Relaxed structures from a DFT study of Al on Hf's site in a stack of monoclinic HfO2(001) between Ti3AlC(001) electrodes

They can include metastable forms and reference structures, such as a clean host or a free molecule. Learned potentials proposed many of the starting structures, and made any amorphous part.

A periodic cell (Al25C16Hf59O120Ti56), relaxed in r2SCAN:
276
Lattice="11.465 0 0 0.1213 11.555 0 -0.1703 -0.0264 27.0617" pbc="T T T"
Al 5.223 0.062 0.024
Ti 5.582 3.143 0.005
Ti 2.552 6.095 0.044
Al 8.337 8.864 0.016
Al 10.963 0.058 0.064
Al 8.247 3.117 0.225
Al 5.388 5.818 0.217
Al 2.493 8.841 0.172
Ti 1.035 1.614 1.842
Ti 6.819 10.25 1.841
Ti 3.863 1.598 1.874
Ti 1.059 4.458 1.88
Ti 9.678 7.338 1.932
C 2.414 0.148 1.999
C 8.157 0.134 2.031
Ti 6.705 1.554 2.021
C 11.06 3.025 2.039
Ti 3.872 4.431 2.039
Ti 1.028 7.313 2.047
Ti 6.857 7.399 1.993
C 5.38 8.793 2
C 11.121 8.798 2.013
Ti 9.664 10.218 1.986
Ti 3.985 10.265 2.02
Ti 9.625 1.564 2.058
C 5.326 3.027 2.102
Ti 9.685 4.509 2.124
C 2.489 5.909 2.113
C 8.23 5.914 2.084
Ti 3.955 7.335 2.133
Ti 1.078 10.266 2.075
Ti 6.772 4.486 2.236
Al 5.27 0.135 4.132
Ti 8.053 0.059 4.107
Al 11.023 0.157 4.092
Ti 2.473 0.252 4.114
Al 2.455 3.023 4.141
Ti 11.174 3.074 4.128
Ti 11.04 8.73 4.117
Al 2.518 8.805 4.126
Al 8.237 8.798 4.118
Ti 5.466 8.886 4.112
Ti 5.221 2.933 4.192
Al 8.188 3.01 4.155
Ti 2.41 5.815 4.187
Al 5.347 5.925 4.186
Al 11.091 5.918 4.171
Ti 8.28 6.008 4.21
Ti 9.599 1.567 6.109
Ti 9.633 10.2 6.145
Ti 1.072 10.272 6.075
C 2.404 0.146 6.237
C 8.143 0.133 6.193
C 11.04 3.032 6.205
Ti 6.77 4.461 6.2
Ti 9.665 4.513 6.247
Ti 3.931 7.371 6.187
C 5.372 8.813 6.195
C 11.099 8.814 6.228
Ti 6.664 1.502 6.298
Ti 1.05 1.648 6.302
C 5.324 3.014 6.295
Ti 3.86 4.444 6.291
C 2.481 5.932 6.292
Ti 1.025 7.347 6.301
Ti 6.839 7.404 6.309
Ti 3.998 10.31 6.251
Ti 3.853 1.58 6.449
Ti 1.033 4.48 6.439
C 8.202 5.925 6.368
Ti 9.652 7.373 6.394
Ti 6.817 10.244 6.383
Al 10.939 0.081 8.005
Al 8.196 2.949 8.05
Al 5.348 5.888 8.145
Al 2.499 8.942 8.073
Al 11.051 5.916 8.239
Ti 8.243 0.199 8.31
Ti 10.982 2.826 8.319
Al 2.499 3.136 8.308
Ti 5.328 8.64 8.285
Ti 2.203 0.082 8.375
Al 5.235 0.08 8.377
Ti 5.282 3.224 8.378
Ti 2.582 6.215 8.437
Al 8.345 8.949 8.395
Ti 11.2 8.994 8.363
Ti 8.231 5.548 8.524
O 3.444 3.255 9.924
O 10.316 5.936 9.941
O 5.772 8.28 10.134
O 8.022 0.897 10.183
O 0.082 2.485 10.208
O 2.104 0.691 10.265
O 11.271 8.779 10.332
O 5.184 11.473 10.303
O 7.596 4.822 10.522
O 2.547 6.765 10.456
Hf 10.895 4.218 10.941
Hf 6.43 6.44 10.903
Hf 3.931 1.533 10.97
Hf 1.834 8.595 10.95
Al 0.594 1.064 11.123
Hf 7.743 2.822 11.1
Hf 8.989 10.93 11.061
Hf 3.196 4.974 11.222
O 5.778 2.482 11.438
Hf 10.169 7.424 11.356
Hf 5.512 9.785 11.403
O 10.593 0.173 11.588
O 8.159 7.257 11.621
O 1.205 4.702 11.671
O 3.574 9.386 11.674
O 9.625 3.117 12.126
O 5.106 5.374 12.087
O 7.464 10.043 12.192
O 0.578 7.557 12.377
O 3.516 3.223 12.523
O 3.135 0.738 12.607
O 10.389 5.6 12.579
O 5.89 7.823 12.638
O 1.37 10.004 12.592
O 8.269 0.854 12.656
O 0.637 1.683 12.838
O 9.757 8.748 12.933
O 7.382 3.798 13.034
O 2.883 6.049 13.127
O 5.251 10.634 13.276
Hf 5.408 3.494 13.416
Hf 10.116 1.214 13.477
Hf 0.884 5.792 13.544
Hf 7.756 8.179 13.491
Hf 3.155 10.425 13.552
Hf 2.31 2.164 13.947
Hf 9.093 4.511 13.857
Hf 4.574 6.816 13.913
Hf 0.083 9.135 13.915
Hf 6.997 11.482 13.936
O 5.85 1.68 14.22
O 1.34 3.97 14.307
O 8.243 6.36 14.257
O 3.623 8.568 14.312
O 10.662 10.996 14.312
O 10.056 2.849 14.794
O 5.49 5.11 14.815
O 0.953 7.423 14.939
O 7.86 9.772 14.875
O 3.148 0.459 15.051
O 3.947 3.063 15.148
O 8.541 0.772 15.2
O 10.851 5.383 15.169
O 6.306 7.714 15.199
O 1.71 9.988 15.218
O 1.128 1.831 15.691
O 8.114 4.227 15.696
O 10.409 8.801 15.701
O 3.614 6.526 15.813
O 6.011 11.208 15.837
Hf 4.833 1.375 16.133
Hf 0.28 3.693 16.099
Hf 7.185 6.03 16.116
Hf 9.533 10.638 16.122
Hf 2.632 8.305 16.16
Hf 8.578 2.411 16.51
Hf 4.019 4.683 16.536
Hf 10.924 7.017 16.549
Hf 1.684 0.066 16.594
Hf 6.363 9.343 16.557
O 6.57 2.159 16.881
O 2.008 4.412 16.901
O 4.354 9.095 16.909
O 8.911 6.686 16.956
O 11.257 11.282 16.963
O 10.455 2.678 17.451
O 5.912 5.004 17.496
O 1.351 7.291 17.539
O 8.263 9.62 17.522
O 3.592 0.367 17.583
O 8.861 0.536 17.783
O 4.295 2.822 17.765
O 11.212 5.151 17.796
O 6.65 7.463 17.805
O 2.097 9.756 17.855
O 8.203 3.474 18.343
O 1.301 1.113 18.39
O 3.656 5.658 18.431
O 10.55 8.081 18.368
O 5.994 10.298 18.439
Hf 10.751 0.808 18.739
Hf 6.2 3.134 18.72
Hf 1.642 5.422 18.757
Hf 8.539 7.76 18.775
Hf 3.991 10.054 18.795
Hf 9.918 4.161 19.149
Hf 3.049 1.793 19.185
Hf 5.382 6.445 19.182
Hf 0.807 8.732 19.203
Hf 7.728 11.063 19.173
O 6.663 1.319 19.524
O 2.045 3.564 19.513
O 4.376 8.204 19.541
O 11.396 10.571 19.624
O 9.088 6.01 19.675
O 10.797 2.481 20.036
O 1.7 7.055 20.138
O 3.929 0.114 20.168
O 6.307 4.756 20.157
O 8.615 9.385 20.161
O 4.723 2.72 20.345
O 9.288 0.388 20.373
O 0.169 5.007 20.447
O 7.051 7.335 20.414
O 2.495 9.62 20.549
O 8.819 3.833 20.948
O 11.175 8.397 21.018
O 6.686 10.794 21.017
O 1.982 1.458 21.071
O 4.393 6.153 21.058
Hf 5.565 0.993 21.336
Hf 1.034 3.287 21.335
Hf 7.946 5.639 21.436
Hf 3.433 7.923 21.434
Hf 10.318 10.268 21.404
Hf 9.259 2.032 21.715
Hf 4.881 4.306 21.79
Hf 0.256 6.622 21.821
Hf 7.131 8.98 21.828
Hf 2.495 11.207 21.922
O 2.83 3.923 22.124
O 7.305 1.632 22.228
O 5.115 8.728 22.209
O 0.535 10.881 22.386
O 11.147 2.286 22.523
O 9.747 5.944 22.518
O 2.126 6.855 22.675
O 4.264 0.027 22.788
O 6.699 4.629 22.836
O 9.088 9.213 22.776
O 9.579 0.218 22.948
O 5.057 2.44 22.893
O 7.442 7.184 22.966
O 0.574 4.718 23.12
O 2.864 9.338 23.299
O 8.873 3.136 23.579
O 11.337 7.743 23.619
O 4.447 5.304 23.664
O 6.802 10.064 23.681
O 1.953 0.711 23.866
Hf 2.507 4.873 23.928
Hf -0.052 0.83 23.965
Hf 6.983 2.541 24.087
Hf 9.32 7.365 24.064
Hf 4.818 9.799 24.109
Hf 3.783 1.59 24.318
Hf 10.352 4.259 24.256
Hf 6.128 6.197 24.425
Hf 8.662 10.667 24.384
Hf 1.624 8.144 24.491
O 5.314 7.987 24.878
O 7.618 0.809 24.961
O 2.649 3.203 25.029
O 11.152 2.571 25.069
O 8.124 6.034 25.058
O 2.23 6.389 25.178
O 5.351 2.398 25.308
O 10.591 11.224 25.321
O 9.063 8.857 25.434
O 4.3 11.465 25.414
Al 10.84 5.826 26.935
Ti 5.127 8.514 26.915
Ti 7.87 0.389 26.993
Al 2.375 3.049 26.955
Ti 10.84 3.027 26.96
Ti 7.929 5.714 26.999
Ti 10.978 8.751 26.969
Ti 2.478 11.472 26.96

A periodic cell (Al25C16Hf59O120Ti56, net moment 0.5 μB), relaxed in r2SCAN:
276
Lattice="11.465 0 0 0.1213 11.555 0 -0.1703 -0.0264 27.0617" pbc="T T T"
Al 5.212 0.04 0.025
Ti 5.573 3.127 0.006
Ti 2.539 6.08 0.039
Al 8.328 8.847 0.013
Al 10.951 0.037 0.061
Al 8.235 3.096 0.226
Al 5.378 5.801 0.212
Al 2.484 8.823 0.177
Ti 1.018 1.589 1.835
Ti 6.811 10.223 1.836
Ti 3.842 1.581 1.868
Ti 1.05 4.433 1.871
Ti 9.663 7.32 1.926
C 2.401 0.126 1.998
C 8.144 0.112 2.029
Ti 6.685 1.525 2.018
C 11.046 3.002 2.03
Ti 3.862 4.412 2.032
Ti 1.012 7.287 2.046
Ti 6.842 7.375 1.99
C 5.367 8.771 1.998
C 11.109 8.777 2.014
Ti 3.976 10.247 2.02
Ti 9.655 10.199 1.984
Ti 9.608 1.545 2.058
C 5.312 3.004 2.096
Ti 9.677 4.491 2.117
C 2.477 5.888 2.104
C 8.217 5.892 2.074
Ti 3.94 7.316 2.136
Ti 1.068 10.241 2.077
Ti 6.762 4.46 2.233
Ti 8.032 0.025 4.104
Al 5.256 0.107 4.125
Al 11.011 0.132 4.088
Ti 2.464 0.231 4.114
Al 2.434 2.997 4.131
Al 8.173 2.983 4.146
Ti 11.157 3.053 4.116
Ti 11.022 8.7 4.116
Al 2.505 8.782 4.123
Al 8.224 8.773 4.112
Ti 5.457 8.864 4.111
Ti 5.193 2.897 4.181
Ti 2.396 5.785 4.175
Al 5.333 5.896 4.176
Al 11.077 5.89 4.165
Ti 8.269 5.985 4.198
Ti 9.578 1.54 6.098
Ti 1.06 10.242 6.076
Ti 9.616 10.167 6.144
C 2.389 0.115 6.237
C 8.127 0.1 6.189
C 11.024 3.002 6.185
Ti 6.749 4.428 6.177
Ti 9.65 4.487 6.248
Ti 3.917 7.341 6.168
C 5.355 8.784 6.193
C 11.086 8.784 6.224
Ti 6.632 1.453 6.292
Ti 1.027 1.611 6.293
C 5.304 2.981 6.264
Ti 3.842 4.413 6.288
C 2.465 5.898 6.27
C 8.183 5.894 6.344
Ti 1.009 7.315 6.284
Ti 6.815 7.369 6.298
Ti 3.997 10.296 6.252
Ti 1.017 4.452 6.433
Ti 9.631 7.344 6.393
Ti 6.815 10.197 6.391
Ti 3.822 1.563 6.479
Al 10.917 0.056 8.002
Al 8.172 2.911 8.033
Al 2.494 8.902 8.045
Al 5.319 5.842 8.158
Al 11.044 5.907 8.229
Ti 8.235 0.168 8.306
Ti 10.956 2.768 8.286
Al 2.451 3.121 8.323
Ti 5.351 3.155 8.332
Ti 5.313 8.6 8.283
Ti 2.188 0.038 8.384
Al 5.216 0.058 8.386
Ti 2.569 6.197 8.387
Al 8.344 8.908 8.407
Ti 11.181 8.972 8.355
Ti 8.127 5.501 8.486
O 0.104 2.653 10.039
O 3.256 3.269 9.994
O 10.566 5.895 10.014
O 5.763 8.283 10.147
O 8.046 0.924 10.166
O 2.043 0.568 10.272
O 11.337 8.768 10.331
O 5.151 11.497 10.319
O 2.522 6.687 10.434
O 7.655 4.856 10.523
Hf 3.863 1.558 10.938
Hf 6.456 6.449 10.895
Hf 1.89 8.534 10.861
Hf 10.975 4.18 11.025
Hf 7.734 2.836 11.078
Hf 9.024 10.967 11.058
Hf 3.227 4.965 11.276
Hf 10.207 7.428 11.342
O 5.758 2.52 11.373
Hf 5.509 9.801 11.384
O 10.632 0.17 11.623
O 8.19 7.279 11.613
Al 0.979 0.365 11.713
O 3.553 9.378 11.707
O 1.252 4.689 11.777
O 5.133 5.387 12.109
O 9.645 3.13 12.17
O 7.455 10.072 12.186
O 0.643 7.641 12.418
O 2.913 0.727 12.542
O 1.327 10.248 12.52
O 8.244 0.893 12.63
O 3.552 3.191 12.56
O 10.425 5.651 12.637
O 5.908 7.85 12.645
O 9.783 8.763 12.924
O 0.619 1.625 12.991
O 7.398 3.818 13.028
O 2.915 6.065 13.154
O 5.224 10.715 13.244
Hf 5.438 3.518 13.428
Hf 10.079 1.263 13.475
Hf 7.78 8.202 13.476
Hf 0.903 5.838 13.582
Hf 3.204 10.436 13.584
Hf 9.106 4.544 13.872
Hf 4.61 6.835 13.928
Hf 0.079 9.18 13.921
Hf 7.008 11.504 13.921
Hf 2.316 2.214 14.002
O 5.854 1.699 14.211
O 1.348 3.999 14.344
O 8.245 6.384 14.26
O 3.63 8.584 14.314
O 10.647 11.021 14.312
O 10.07 2.878 14.824
O 5.509 5.13 14.828
O 7.869 9.798 14.862
O 3.18 0.488 15.028
O 0.966 7.466 14.965
O 8.538 0.805 15.186
O 3.969 3.09 15.175
O 10.868 5.416 15.195
O 6.314 7.738 15.203
O 1.728 10.018 15.187
O 8.124 4.254 15.704
O 10.421 8.829 15.677
O 1.195 1.887 15.774
O 3.638 6.556 15.832
O 6.014 11.223 15.82
Hf 4.853 1.4 16.143
Hf 0.287 3.728 16.137
Hf 7.195 6.057 16.126
Hf 9.538 10.67 16.117
Hf 2.639 8.321 16.173
Hf 8.593 2.438 16.52
Hf 1.699 0.089 16.604
Hf 4.032 4.708 16.559
Hf 10.935 7.047 16.563
Hf 6.376 9.365 16.558
O 6.585 2.179 16.882
O 2.022 4.456 16.915
O 4.363 9.124 16.903
O 8.923 6.715 16.956
O 11.271 11.309 16.953
O 10.469 2.698 17.47
O 5.927 5.027 17.507
O 8.274 9.642 17.516
O 3.604 0.389 17.577
O 1.364 7.31 17.553
O 8.872 0.556 17.774
O 4.31 2.841 17.778
O 11.221 5.174 17.809
O 6.661 7.486 17.808
O 2.105 9.773 17.844
O 8.213 3.493 18.346
O 1.315 1.097 18.416
O 10.558 8.109 18.366
O 6.003 10.32 18.434
O 3.67 5.669 18.452
Hf 10.76 0.822 18.747
Hf 6.211 3.151 18.732
Hf 1.654 5.439 18.776
Hf 8.548 7.778 18.782
Hf 4.001 10.069 18.797
Hf 3.06 1.808 19.195
Hf 9.928 4.177 19.164
Hf 5.397 6.464 19.195
Hf 0.819 8.75 19.214
Hf 7.738 11.081 19.177
O 6.674 1.335 19.525
O 2.045 3.571 19.512
O 4.383 8.221 19.539
O 11.396 10.581 19.621
O 9.096 6.027 19.677
O 10.807 2.491 20.043
O 1.711 7.07 20.146
O 3.94 0.125 20.165
O 6.316 4.768 20.162
O 8.622 9.399 20.159
O 9.294 0.401 20.37
O 4.733 2.73 20.351
O 7.06 7.348 20.415
O 0.178 5.019 20.452
O 2.5 9.634 20.542
O 8.828 3.846 20.951
O 11.182 8.407 21.017
O 6.695 10.805 21.015
O 2.001 1.474 21.082
O 4.409 6.172 21.067
Hf 5.572 1.004 21.344
Hf 1.039 3.296 21.343
Hf 7.952 5.652 21.444
Hf 3.436 7.935 21.44
Hf 10.321 10.278 21.407
Hf 9.264 2.042 21.724
Hf 4.887 4.317 21.797
Hf 0.263 6.633 21.831
Hf 7.138 8.991 21.835
Hf 2.5 11.216 21.926
O 2.835 3.944 22.116
O 7.31 1.643 22.229
O 5.123 8.739 22.205
O 0.54 10.889 22.378
O 11.156 2.287 22.523
O 9.755 5.951 22.516
O 2.134 6.862 22.676
O 4.272 0.033 22.787
O 6.706 4.639 22.835
O 9.096 9.22 22.774
O 9.583 0.225 22.946
O 5.059 2.45 22.897
O 7.45 7.192 22.968
O 0.578 4.721 23.123
O 2.871 9.341 23.291
O 8.877 3.14 23.58
O 11.343 7.752 23.62
O 4.452 5.302 23.668
O 6.807 10.066 23.68
O 1.957 0.703 23.866
Hf 2.511 4.872 23.932
Hf -0.047 0.832 23.97
Hf 6.988 2.544 24.099
Hf 9.328 7.364 24.073
Hf 4.823 9.798 24.112
Hf 3.786 1.583 24.323
Hf 10.353 4.268 24.261
Hf 6.135 6.192 24.429
Hf 8.669 10.668 24.387
Hf 1.631 8.149 24.498
O 5.315 7.984 24.873
O 7.622 0.808 24.959
O 2.648 3.194 25.02
O 11.15 2.571 25.064
O 8.133 6.021 25.051
O 2.229 6.389 25.173
O 5.354 2.379 25.311
O 10.596 11.213 25.311
O 9.057 8.854 25.433
O 4.298 11.453 25.412
Al 2.364 3.031 26.948
Al 10.831 5.811 26.933
Ti 5.113 8.497 26.913
Ti 7.856 0.373 26.993
Ti 10.826 3.013 26.955
Ti 7.92 5.689 26.99
Ti 10.972 8.727 26.97
Ti 2.465 11.45 26.956

A periodic cell (Al25C16Hf59O120Ti56, net moment 0.3 μB), relaxed in r2SCAN:
276
Lattice="11.465 0 0 0.1213 11.555 0 -0.1703 -0.0264 27.0617" pbc="T T T"
Al 5.241 0.06 0.018
Ti 5.595 3.141 0.001
Ti 2.567 6.095 0.039
Al 8.349 8.86 0.015
Al 10.978 0.056 0.059
Al 8.26 3.117 0.225
Al 5.405 5.815 0.216
Al 2.509 8.837 0.171
Ti 1.05 1.612 1.831
Ti 6.838 10.247 1.835
Ti 3.879 1.597 1.863
Ti 1.076 4.457 1.871
Ti 9.694 7.337 1.93
C 2.43 0.145 1.979
C 8.174 0.132 2.027
Ti 6.72 1.551 2.018
C 11.076 3.024 2.03
Ti 3.889 4.429 2.034
Ti 1.044 7.31 2.045
Ti 6.874 7.396 1.988
C 5.398 8.791 1.998
C 11.137 8.797 2.01
Ti 9.681 10.216 1.979
Ti 4.005 10.264 2.014
Ti 9.641 1.563 2.055
C 5.343 3.025 2.096
Ti 9.702 4.509 2.125
C 2.506 5.908 2.105
C 8.246 5.913 2.084
Ti 3.974 7.331 2.133
Ti 1.095 10.263 2.071
Ti 6.79 4.484 2.235
Ti 8.073 0.05 4.104
Al 5.293 0.131 4.121
Al 11.039 0.154 4.081
Ti 2.497 0.251 4.089
Al 2.475 3.021 4.128
Al 8.206 3.007 4.149
Ti 11.196 3.074 4.114
Ti 11.052 8.73 4.113
Al 2.539 8.8 4.116
Al 8.258 8.798 4.121
Ti 5.493 8.881 4.11
Ti 5.237 2.926 4.184
Ti 2.428 5.808 4.179
Al 5.368 5.922 4.182
Al 11.109 5.918 4.164
Ti 8.298 6.015 4.212
Ti 9.619 1.565 6.095
Ti 1.096 10.265 6.054
C 2.433 0.142 6.2
C 8.164 0.133 6.188
C 11.061 3.033 6.186
Ti 6.797 4.455 6.194
Ti 9.687 4.512 6.231
Ti 3.953 7.368 6.176
C 5.396 8.807 6.191
C 11.12 8.807 6.223
Ti 9.662 10.207 6.166
Ti 4.024 10.305 6.235
Ti 6.676 1.492 6.292
Ti 1.066 1.639 6.264
C 5.345 3.014 6.279
Ti 3.88 4.44 6.285
C 2.501 5.926 6.273
Ti 1.045 7.34 6.289
Ti 6.862 7.399 6.316
Ti 3.874 1.576 6.432
Ti 1.055 4.475 6.428
C 8.224 5.921 6.375
Ti 9.669 7.373 6.409
Ti 6.842 10.237 6.387
Al 10.977 0.08 7.995
Al 8.219 2.94 8.04
Al 5.368 5.881 8.134
Al 2.525 8.924 8.054
Al 11.073 5.903 8.24
Ti 2.206 0.05 8.325
Ti 8.245 0.195 8.302
Ti 10.993 2.816 8.285
Al 2.51 3.108 8.289
Ti 5.352 8.632 8.283
Al 5.245 0.081 8.38
Ti 5.343 3.211 8.353
Ti 2.611 6.222 8.385
Al 8.374 8.963 8.405
Ti 11.259 8.989 8.359
Ti 8.254 5.521 8.536
O 10.324 5.897 9.943
O 3.313 3.305 9.957
O 5.777 8.29 10.137
O 2.135 0.675 10.204
O 8.03 0.914 10.162
O 0.083 2.504 10.189
O 11.286 8.71 10.309
O 5.157 11.497 10.3
Al 0.369 0.783 10.439
O 2.526 6.692 10.404
O 7.582 4.826 10.527
Hf 6.414 6.444 10.908
Hf 3.859 1.557 10.972
Hf 10.892 4.189 10.97
Hf 1.827 8.54 10.963
Hf 7.712 2.828 11.108
Hf 8.939 10.955 11.111
Hf 3.182 4.963 11.296
O 5.742 2.509 11.4
Hf 10.161 7.393 11.361
Hf 5.483 9.806 11.396
O 10.59 0.168 11.566
O 8.149 7.254 11.612
O 1.187 4.697 11.712
O 3.563 9.355 11.662
O 9.604 3.109 12.134
O 5.095 5.377 12.104
O 7.439 10.034 12.203
O 0.562 7.528 12.378
O 3.499 3.221 12.547
O 3.115 0.731 12.598
O 8.245 0.849 12.64
O 10.367 5.586 12.592
O 5.882 7.817 12.638
O 1.362 9.952 12.583
O 9.745 8.746 12.912
O 0.579 1.717 13.014
O 7.361 3.788 13.04
O 2.868 6.064 13.135
O 5.229 10.632 13.27
Hf 10.176 1.232 13.449
Hf 5.388 3.491 13.44
Hf 7.742 8.175 13.491
Hf 3.129 10.432 13.544
Hf 0.856 5.788 13.574
Hf 2.249 2.152 13.945
Hf 9.071 4.498 13.875
Hf 4.567 6.829 13.929
Hf 0.063 9.138 13.918
Hf 6.986 11.484 13.941
O 5.831 1.674 14.213
O 8.225 6.356 14.258
O 3.611 8.576 14.318
O 10.63 10.985 14.303
O 1.355 4.001 14.355
O 10.031 2.845 14.82
O 5.479 5.119 14.821
O 0.936 7.426 14.948
O 7.842 9.764 14.875
O 3.124 0.453 15.049
O 8.496 0.762 15.214
O 3.956 3.072 15.165
O 10.826 5.388 15.178
O 6.287 7.714 15.201
O 1.686 9.992 15.216
O 8.086 4.225 15.704
O 10.385 8.797 15.701
O 1.164 1.866 15.778
O 3.601 6.532 15.822
O 5.986 11.204 15.835
Hf 4.81 1.378 16.132
Hf 0.27 3.699 16.122
Hf 7.167 6.029 16.12
Hf 9.514 10.643 16.116
Hf 2.615 8.31 16.162
Hf 8.563 2.401 16.51
Hf 4.002 4.683 16.543
Hf 1.673 0.068 16.602
Hf 10.906 7.021 16.555
Hf 6.347 9.347 16.558
O 6.55 2.158 16.883
O 1.996 4.432 16.923
O 4.339 9.095 16.916
O 8.894 6.685 16.961
O 11.24 11.295 16.957
O 10.44 2.677 17.468
O 5.896 5.004 17.503
O 1.335 7.293 17.547
O 8.247 9.621 17.523
O 3.58 0.367 17.588
O 8.846 0.537 17.788
O 4.276 2.822 17.775
O 11.196 5.152 17.804
O 6.635 7.463 17.808
O 2.084 9.754 17.858
O 8.187 3.473 18.347
O 1.291 1.084 18.425
O 3.645 5.659 18.448
O 10.534 8.082 18.373
O 5.981 10.3 18.442
Hf 10.738 0.809 18.741
Hf 6.186 3.133 18.719
Hf 1.631 5.424 18.765
Hf 8.524 7.762 18.776
Hf 3.978 10.055 18.797
Hf 3.036 1.792 19.191
Hf 9.903 4.157 19.15
Hf 5.371 6.446 19.185
Hf 0.795 8.731 19.204
Hf 7.716 11.064 19.172
O 6.651 1.319 19.527
O 2.027 3.559 19.516
O 4.366 8.206 19.547
O 11.376 10.564 19.622
O 9.076 6.01 19.679
O 10.787 2.481 20.046
O 1.692 7.06 20.147
O 3.918 0.114 20.175
O 6.299 4.758 20.163
O 8.604 9.387 20.163
O 9.277 0.388 20.375
O 4.714 2.722 20.35
O 7.042 7.338 20.417
O 0.159 5.01 20.453
O 2.484 9.622 20.552
O 8.809 3.833 20.953
O 11.163 8.395 21.022
O 6.675 10.794 21.02
O 1.983 1.465 21.092
O 4.39 6.158 21.068
Hf 5.556 0.994 21.335
Hf 1.025 3.289 21.338
Hf 7.938 5.639 21.434
Hf 3.424 7.925 21.435
Hf 10.31 10.268 21.401
Hf 9.255 2.031 21.714
Hf 4.875 4.308 21.79
Hf 0.25 6.622 21.821
Hf 7.123 8.981 21.825
Hf 2.491 11.207 21.923
O 2.824 3.935 22.12
O 7.298 1.632 22.229
O 5.108 8.731 22.212
O 0.529 10.887 22.383
O 11.14 2.287 22.528
O 9.742 5.94 22.525
O 2.119 6.855 22.679
O 4.259 0.027 22.793
O 6.696 4.626 22.842
O 9.08 9.211 22.775
O 9.573 0.216 22.947
O 5.049 2.442 22.895
O 7.436 7.185 22.967
O 0.568 4.718 23.125
O 2.858 9.336 23.302
O 8.869 3.133 23.581
O 11.331 7.744 23.621
O 4.445 5.305 23.668
O 6.797 10.066 23.682
O 1.95 0.701 23.883
Hf 2.503 4.874 23.925
Hf -0.055 0.828 23.963
Hf 6.979 2.544 24.08
Hf 9.314 7.372 24.057
Hf 4.814 9.795 24.108
Hf 3.781 1.586 24.32
Hf 10.346 4.257 24.258
Hf 6.13 6.192 24.425
Hf 8.655 10.668 24.38
Hf 1.62 8.142 24.491
O 5.322 7.987 24.881
O 7.621 0.812 24.963
O 2.652 3.203 25.026
O 11.153 2.573 25.067
O 8.131 6.03 25.054
O 2.235 6.391 25.178
O 5.354 2.388 25.309
O 10.585 11.227 25.32
O 9.059 8.858 25.43
O 4.304 11.46 25.417
Al 2.386 3.049 26.947
Al 10.854 5.829 26.932
Ti 5.142 8.511 26.913
Ti 2.496 11.464 26.943
Ti 7.886 0.39 26.989
Ti 10.849 3.027 26.956
Ti 7.946 5.711 26.995
Ti 10.993 8.749 26.967
